Relaxed surfaces of TaTe4 (P4/mcc)

Miller indices refer to the conventional cell with roughly a = 6.6 Å, c = 6.9 Å. A slab's termination, or an adsorbate's site, needn't be the most stable one. Unless it was free, the lattice is the bulk crystal's, which may come from another functional.

A (100) slab (4 Ta and 16 Te atoms), relaxed in r2SCAN+rVV10:
20
Lattice="6.8593 0 0 0 6.5515 0 0 0 25.7006" pbc="T T F"
Te 3.43 0.64 7.48
Te 0 5.912 7.48
Te 0 2.083 8.575
Te 3.43 4.469 8.575
Ta 1.715 0 9.667
Ta 5.145 0 9.667
Te 3.43 2.163 10.554
Te 0 4.389 10.554
Te 0 0.985 11.784
Te 3.43 5.567 11.784
Te 3.43 0.985 13.917
Te 0 5.567 13.917
Te 0 2.163 15.146
Te 3.43 4.389 15.146
Ta 1.715 0 16.034
Ta 5.145 0 16.034
Te 3.43 2.083 17.125
Te 0 4.469 17.125
Te 0 0.64 18.22
Te 3.43 5.912 18.22

A (100) slab with Te4 beyond the crystal's formula (8 Ta and 36 Te atoms), relaxed in r2SCAN+rVV10:
44
Lattice="9.4854 0 0 -0.4352 9.4754 0 0 0 30.3054" pbc="T T F"
Te 0.782 0.093 7.51
Te 1.255 7.029 7.468
Te 7.51 2.814 9.646
Te 4.098 4.202 9.667
Te 8.347 8.779 9.825
Te 2.625 7.749 9.935
Te 5.615 0.878 10.729
Te 5.97 6.118 10.747
Te 1.49 1.639 10.965
Te 0.592 5.571 11.089
Ta 8.213 1.263 11.913
Ta 5.847 3.455 11.875
Ta 3.422 5.704 11.917
Ta 0.635 8.465 11.95
Te 3.522 8.579 12.674
Te 7.474 7.964 12.77
Te 3.095 3.066 12.896
Te 8.476 3.938 12.918
Te 1.398 6.452 13.938
Te 5.218 5.377 14.03
Te 0.651 0.754 14.098
Te 6.369 1.652 14.055
Te 8.399 8.721 16.207
Te 3.832 4.098 16.275
Te 2.682 7.824 16.25
Te 7.652 3.023 16.367
Te 0.574 5.538 17.387
Te 5.955 6.41 17.409
Te 1.576 1.511 17.535
Te 5.529 0.896 17.631
Ta 8.416 1.01 18.356
Ta 5.628 3.771 18.389
Ta 3.203 6.021 18.43
Ta 0.837 8.213 18.393
Te 8.458 3.904 19.216
Te 7.56 7.836 19.34
Te 3.081 3.357 19.559
Te 3.435 8.597 19.576
Te 6.425 1.727 20.37
Te 0.704 0.696 20.481
Te 4.952 5.274 20.639
Te 1.54 6.662 20.659
Te 7.796 2.447 22.837
Te 8.268 9.382 22.795

A (100) slab with Te8 beyond the crystal's formula (8 Ta and 40 Te atoms), relaxed in r2SCAN+rVV10:
48
Lattice="6.5515 0 0 0 13.7187 0 0 0 36.4136" pbc="T T F"
Te 2.074 11.438 7.799
Te 4.514 12.516 7.799
Te 1.073 12.829 10.049
Te 5.512 11.136 10.062
Te 5.855 0.013 12.846
Te 0.631 3.429 12.809
Te 5.918 6.863 12.812
Te 0.704 10.27 12.853
Te 4.467 3.435 13.921
Te 2.082 6.852 13.922
Te 2.104 0.013 13.972
Te 4.449 10.274 13.976
Ta 0.005 1.745 15.019
Ta 6.549 5.145 15.008
Ta 6.546 8.541 15.026
Ta 0.002 12.001 14.999
Te 4.393 0.005 15.91
Te 2.162 3.443 15.908
Te 4.386 6.845 15.909
Te 2.163 10.28 15.912
Te 0.972 -0.001 17.121
Te 5.561 3.433 17.126
Te 0.983 6.851 17.138
Te 5.586 10.291 17.133
Te 5.579 0.001 19.292
Te 0.965 3.428 19.281
Te 5.568 6.868 19.275
Te 0.99 10.286 19.287
Te 4.389 3.439 20.502
Te 2.166 6.873 20.505
Te 4.39 10.276 20.505
Te 2.159 13.713 20.503
Ta 6.549 1.717 21.415
Ta 0.005 5.178 21.387
Ta 0.002 8.574 21.405
Ta 6.546 11.973 21.395
Te 2.102 3.445 22.438
Te 4.448 13.705 22.442
Te 4.47 6.867 22.491
Te 2.084 10.283 22.493
Te 5.847 3.449 23.561
Te 0.634 6.856 23.602
Te 5.92 10.29 23.605
Te 0.696 13.706 23.567
Te 5.479 0.89 26.365
Te 1.039 2.582 26.352
Te 2.038 1.202 28.614
Te 4.478 2.28 28.615
